Relaxed structures: C2/c LuNbO4(110) on I4/mmm SrO2(001)

3 cells of LuNbO4(110) on 7 of SrO2(001), with [001] along [110]; the film is strained by +0.4% and −2.8% in the plane and +1.3% along its normal. The learned potential PET-MAD placed the film on the substrate, for up to three pairs of terminations. DFT then relaxed up to 6 Å on each side of the interface, with the rest of the substrate held and the rest of the film rigid, and the same atoms of each slab alone.

The interface (24 Lu, 24 Nb, 180 O and 42 Sr atoms), relaxed in r2SCAN+rVV10:
270
Lattice="3.5317 3.5317 0 -14.1266 10.595 0 0 0 51.84" pbc="T T F"
O -3.535 3.525 6.76
O -0.004 3.525 6.76
O -7.067 7.056 6.76
O -3.535 7.056 6.76
O -10.599 10.588 6.76
O -7.067 10.588 6.76
O -10.599 14.12 6.76
Sr -1.77 1.759 7.558
Sr -5.301 5.291 7.558
Sr -1.77 5.291 7.558
Sr -8.833 8.822 7.558
Sr -5.301 8.822 7.558
Sr -12.365 12.354 7.558
Sr -8.833 12.354 7.558
O -3.535 3.525 8.268
O -0.003 3.525 8.268
O -7.067 7.057 8.268
O -3.535 7.057 8.268
O -10.598 10.588 8.268
O -7.066 10.588 8.268
O -10.598 14.12 8.268
O -1.775 1.771 10.112
O 1.756 1.771 10.112
O -5.307 5.303 10.112
O -1.775 5.303 10.112
O -8.839 8.835 10.112
O -5.307 8.835 10.112
O -8.839 12.366 10.112
Sr -3.536 3.532 10.863
Sr -0.005 3.532 10.863
Sr 3.527 3.532 10.863
Sr -7.068 7.064 10.863
Sr -3.536 7.064 10.863
Sr -10.6 10.595 10.863
Sr -7.068 10.595 10.863
O -1.766 1.766 11.603
O 1.766 1.766 11.603
O -5.298 5.298 11.603
O -1.766 5.298 11.603
O -8.829 8.829 11.603
O -5.297 8.829 11.603
O -8.829 12.361 11.603
O 0 0 13.425
O -3.532 3.532 13.425
O 0 3.532 13.425
O -7.063 7.063 13.425
O -3.532 7.063 13.425
O -10.595 10.595 13.425
O -7.063 10.595 13.425
Sr -1.766 1.766 14.174
Sr 1.766 1.766 14.174
Sr -5.298 5.298 14.174
Sr -1.766 5.298 14.174
Sr -8.829 8.829 14.174
Sr -5.297 8.829 14.174
Sr -8.829 12.361 14.174
O 0 0 14.923
O -3.532 3.532 14.923
O 0 3.532 14.923
O -7.063 7.063 14.923
O -3.532 7.063 14.923
O -10.595 10.595 14.923
O -7.063 10.595 14.923
O -1.766 1.766 16.745
O 1.766 1.766 16.745
O -5.298 5.298 16.745
O -1.766 5.298 16.745
O -8.829 8.829 16.745
O -5.297 8.829 16.745
O -8.829 12.361 16.745
Sr 0 0 17.494
Sr -3.532 3.532 17.494
Sr 0 3.532 17.494
Sr -7.063 7.063 17.494
Sr -3.532 7.063 17.494
Sr -10.595 10.595 17.494
Sr -7.063 10.595 17.494
O -1.766 1.766 18.244
O 1.766 1.766 18.244
O -5.298 5.298 18.244
O -1.766 5.298 18.244
O -8.829 8.829 18.244
O -5.297 8.829 18.244
O -8.829 12.361 18.244
O 0 0 20.066
O -3.532 3.532 20.066
O 0 3.532 20.066
O -7.063 7.063 20.066
O -3.532 7.063 20.066
O -10.595 10.595 20.066
O -7.063 10.595 20.066
Sr -1.792 1.802 20.72
Sr -5.31 5.278 20.656
Sr -8.816 8.808 20.772
Sr -8.838 12.346 20.837
Sr -5.287 8.839 20.869
Sr -12.344 12.349 20.853
Sr -1.74 5.297 20.959
O -0.064 0.077 21.543
O -3.57 6.997 21.534
O -7.058 10.576 21.545
O 0.008 3.538 21.565
O -3.543 3.572 21.568
O -6.993 7.049 21.563
O -10.589 10.518 21.56
O -4.97 9.13 23.342
O -8.975 12.157 23.316
O 1.674 1.79 23.384
O -1.488 5.645 23.567
O -8.935 8.795 23.802
Sr -3.695 6.92 23.883
Sr -7.093 10.475 23.971
Sr -10.541 14.027 23.97
O -1.849 1.812 24.137
Sr -0.071 3.594 24.2
Sr -10.717 10.589 24.431
O -5.414 5.114 24.505
O -5.542 8.595 24.615
O -8.807 12.261 24.797
O 1.858 1.878 24.871
O -2.061 5.16 24.868
Sr -7.246 6.827 25.093
O -1.002 1.673 25.341
O -8.769 9.02 25.255
Sr -3.704 3.346 25.458
O -2.554 8.082 25.689
O 0.346 4.703 26.882
O -5.374 7.085 26.971
O -11.158 9.655 26.96
Lu -0.93 1.004 27.361
Lu -3.216 6.974 27.403
Lu -9.015 9.272 27.38
O -8.22 7.181 27.515
O -10.73 13.093 27.543
O -2.584 4.831 27.588
O -1.105 6.851 27.907
O -6.905 9.307 27.916
O -12.935 11.655 27.895
Nb -12.489 9.474 28.227
Nb -0.809 4.668 28.329
Nb -6.549 7.049 28.394
O -8.939 11.113 28.52
O -0.917 2.789 28.561
O -6.615 5.151 28.658
O 1.682 3.844 29.15
O -4.135 6.24 29.211
O -9.876 8.591 29.168
Nb 1.934 1.985 29.357
Nb -3.973 4.363 29.38
Nb -6.283 10.258 29.409
O -11.829 10.34 29.842
O -0.11 5.604 29.884
O -5.934 8.045 29.936
O -2.285 4.275 30.236
O -8.079 6.663 30.217
O -10.483 12.523 30.211
O 0.623 1.645 30.64
Lu -1.556 2.108 30.643
Lu -9.762 10.402 30.619
O -5.234 4.008 30.69
Lu -3.872 8.027 30.686
O -7.588 9.936 30.68
O 2.257 3.748 31.785
Lu -1.448 5.644 31.84
O -3.616 6.117 31.808
Lu -7.337 8.026 31.845
O -9.509 8.48 31.793
Lu -13.221 10.357 31.818
O -0.721 3.478 32.255
O -6.607 5.848 32.27
O -8.96 11.727 32.261
O 0.643 5.664 32.558
O -5.243 8.018 32.558
O -11.129 10.373 32.558
Nb 1 3.379 33.085
Nb -4.886 5.733 33.085
Nb -10.772 8.088 33.085
O 1.043 1.543 33.371
O -4.843 3.898 33.371
O -7.197 9.784 33.371
O -2.288 4.933 33.798
O -8.174 7.287 33.798
O -10.528 13.173 33.798
Nb -2.226 3.096 34.087
Nb -4.58 8.982 34.087
Nb -10.466 11.337 34.087
O 1.657 4.353 34.608
O -4.229 6.707 34.608
O -10.115 9.062 34.608
O -0.506 3 34.912
O -6.392 5.354 34.912
O -8.747 11.24 34.912
Lu 0.215 0.804 35.332
Lu -2.139 6.69 35.332
Lu -8.025 9.044 35.332
O -3.484 2.714 35.39
O -5.838 8.6 35.39
O -11.724 10.954 35.39
Lu 0.299 4.323 36.541
O -1.887 4.772 36.479
Lu -5.588 6.678 36.541
O -7.773 7.127 36.479
Lu -11.474 9.032 36.541
O -10.128 13.013 36.479
O 1.025 2.131 36.965
O -4.861 4.486 36.965
O -7.215 10.372 36.965
O 2.389 4.314 37.259
O -3.497 6.668 37.259
O -9.383 9.022 37.259
Nb -3.14 4.383 37.786
Nb -5.495 10.269 37.786
Nb -11.381 12.624 37.786
O -3.097 2.548 38.072
O -5.452 8.434 38.072
O -11.338 10.788 38.072
O -0.542 3.583 38.499
O -6.428 5.937 38.499
O -8.783 11.823 38.499
Nb -0.48 1.746 38.787
Nb -2.834 7.632 38.787
Nb -8.72 9.987 38.787
O -2.483 5.357 39.309
O -8.369 7.712 39.309
O -10.724 13.598 39.309
O 1.239 1.649 39.613
O -4.647 4.004 39.613
O -7.001 9.89 39.613
O -1.749 1.358 40.061
Lu -0.386 5.369 40.059
O -4.103 7.244 40.061
Lu -6.272 7.723 40.059
O -9.989 9.599 40.061
Lu -12.158 10.078 40.059
Lu 2.051 2.988 41.246
Lu -3.835 5.342 41.246
Lu -9.721 7.697 41.246
O -0.141 3.472 41.251
O -6.027 5.826 41.251
O -8.381 11.712 41.251
O -3.108 3.213 41.667
O -5.463 9.099 41.667
O -11.349 11.454 41.667
O -1.765 5.386 42.084
O -7.651 7.741 42.084
O -10.006 13.627 42.084
Nb -1.428 3.183 42.556
Nb -7.314 5.538 42.556
Nb -9.669 11.424 42.556
O -1.289 1.292 42.691
O -3.643 7.179 42.691
O -9.529 9.533 42.691
O 1.323 2.304 43.344
O -4.563 4.659 43.344
O -6.917 10.545 43.344
Nb -1.083 6.303 43.681
Nb -6.969 8.657 43.681
Nb -12.855 11.011 43.681
O -0.709 4.12 44.042
O -6.596 6.475 44.042
O -8.95 12.361 44.042
O -2.848 2.661 44.356
O -5.202 8.547 44.356
O -11.088 10.901 44.356
Lu 1.433 4.134 44.456
Lu -4.453 6.489 44.456
Lu -10.339 8.843 44.456
O 0.006 0.438 45.01
O -2.348 6.324 45.01
O -8.234 8.679 45.01

The strained slab of C2/c LuNbO4(110) alone (24 Lu, 24 Nb and 96 O atoms), relaxed in r2SCAN+rVV10:
144
Lattice="3.5317 3.5317 0 -14.1266 10.595 0 0 0 32" pbc="T T F"
O 0.54 4.715 6.997
O -5.346 7.069 6.997
O -11.233 9.423 6.997
Lu -0.891 0.993 7.537
Lu -3.245 6.879 7.537
Lu -9.131 9.234 7.537
O -2.505 4.838 7.647
O -8.391 7.193 7.647
O -10.746 13.079 7.647
O -1.111 6.901 7.949
O -6.997 9.256 7.949
O -12.883 11.61 7.949
Nb -0.728 4.715 8.324
Nb -6.614 7.069 8.324
Nb -12.5 9.424 8.324
O -0.791 2.816 8.625
O -6.677 5.171 8.625
O -9.032 11.057 8.625
O 1.817 3.855 9.285
O -4.069 6.21 9.285
O -9.956 8.564 9.285
Nb -3.915 4.311 9.427
Nb -6.269 10.197 9.427
Nb -12.155 12.551 9.427
O -0.046 5.643 9.905
O -5.932 7.998 9.905
O -11.818 10.352 9.905
O -2.221 4.276 10.3
O -8.107 6.631 10.3
O -10.461 12.517 10.3
O 0.665 1.665 10.717
Lu -1.51 2.145 10.718
O -5.221 4.019 10.717
Lu -3.864 8.031 10.718
O -7.575 9.905 10.717
Lu -9.75 10.385 10.718
O 2.292 3.777 11.876
Lu -1.432 5.657 11.896
O -3.594 6.131 11.876
Lu -7.318 8.012 11.896
O -9.48 8.486 11.876
Lu -13.204 10.366 11.896
O -0.699 3.493 12.325
O -6.585 5.848 12.325
O -8.939 11.734 12.325
O 0.664 5.671 12.622
O -5.222 8.025 12.622
O -11.108 10.38 12.622
Nb 1.021 3.386 13.149
Nb -4.866 5.741 13.149
Nb -10.752 8.095 13.149
O 1.064 1.55 13.435
O -4.822 3.905 13.435
O -7.177 9.791 13.435
O -2.267 4.94 13.862
O -8.154 7.295 13.862
O -10.508 13.181 13.862
Nb -2.205 3.103 14.15
Nb -4.56 8.99 14.15
Nb -10.446 11.344 14.15
O 1.678 4.36 14.673
O -4.208 6.715 14.673
O -10.094 9.069 14.673
O -0.486 3.007 14.976
O -6.372 5.361 14.976
O -8.726 11.247 14.976
Lu 0.236 0.811 15.396
Lu -2.119 6.697 15.396
Lu -8.005 9.051 15.396
O -3.464 2.721 15.454
O -5.818 8.607 15.454
O -11.704 10.962 15.454
O -1.867 4.779 16.543
O -7.753 7.134 16.543
O -10.107 13.02 16.543
Lu 0.319 4.33 16.605
Lu -5.567 6.685 16.605
Lu -11.453 9.039 16.605
O 1.046 2.139 17.029
O -4.841 4.493 17.029
O -7.195 10.379 17.029
O 2.409 4.321 17.323
O -3.477 6.675 17.323
O -9.363 9.03 17.323
Nb -3.12 4.391 17.85
Nb -5.474 10.277 17.85
Nb -11.361 12.631 17.85
O -3.077 2.555 18.136
O -5.431 8.441 18.136
O -11.317 10.795 18.136
O -0.522 3.59 18.563
O -6.408 5.944 18.563
O -8.762 11.831 18.563
Nb -0.46 1.753 18.851
Nb -2.814 7.639 18.851
Nb -8.7 9.994 18.851
O -2.463 5.364 19.373
O -8.349 7.719 19.373
O -10.703 13.605 19.373
O 1.26 1.657 19.677
O -4.626 4.011 19.677
O -6.981 9.897 19.677
O -1.728 1.365 20.125
Lu -0.366 5.376 20.123
O -4.083 7.251 20.125
Lu -6.252 7.73 20.123
O -9.969 9.606 20.125
Lu -12.138 10.085 20.123
Lu 2.071 2.995 21.31
O -0.12 3.479 21.315
Lu -3.815 5.349 21.31
O -6.006 5.833 21.315
Lu -9.701 7.704 21.31
O -8.361 11.719 21.315
O -3.088 3.22 21.732
O -5.442 9.106 21.732
O -11.328 11.461 21.732
O -1.745 5.394 22.148
O -7.631 7.748 22.148
O -9.986 13.634 22.148
Nb -1.408 3.19 22.62
Nb -7.294 5.545 22.62
Nb -9.648 11.431 22.62
O -1.268 1.3 22.755
O -3.623 7.186 22.755
O -9.509 9.54 22.755
O 1.344 2.311 23.408
O -4.543 4.666 23.408
O -6.897 10.552 23.408
Nb -1.062 6.31 23.745
Nb -6.949 8.664 23.745
Nb -12.835 11.019 23.745
O -0.689 4.128 24.106
O -6.575 6.482 24.106
O -8.93 12.368 24.106
O -2.828 2.668 24.42
O -5.182 8.554 24.42
O -11.068 10.909 24.42
Lu 1.454 4.141 24.52
Lu -4.432 6.496 24.52
Lu -10.318 8.85 24.52
O 0.027 0.445 25.074
O -2.328 6.331 25.074
O -8.214 8.686 25.074
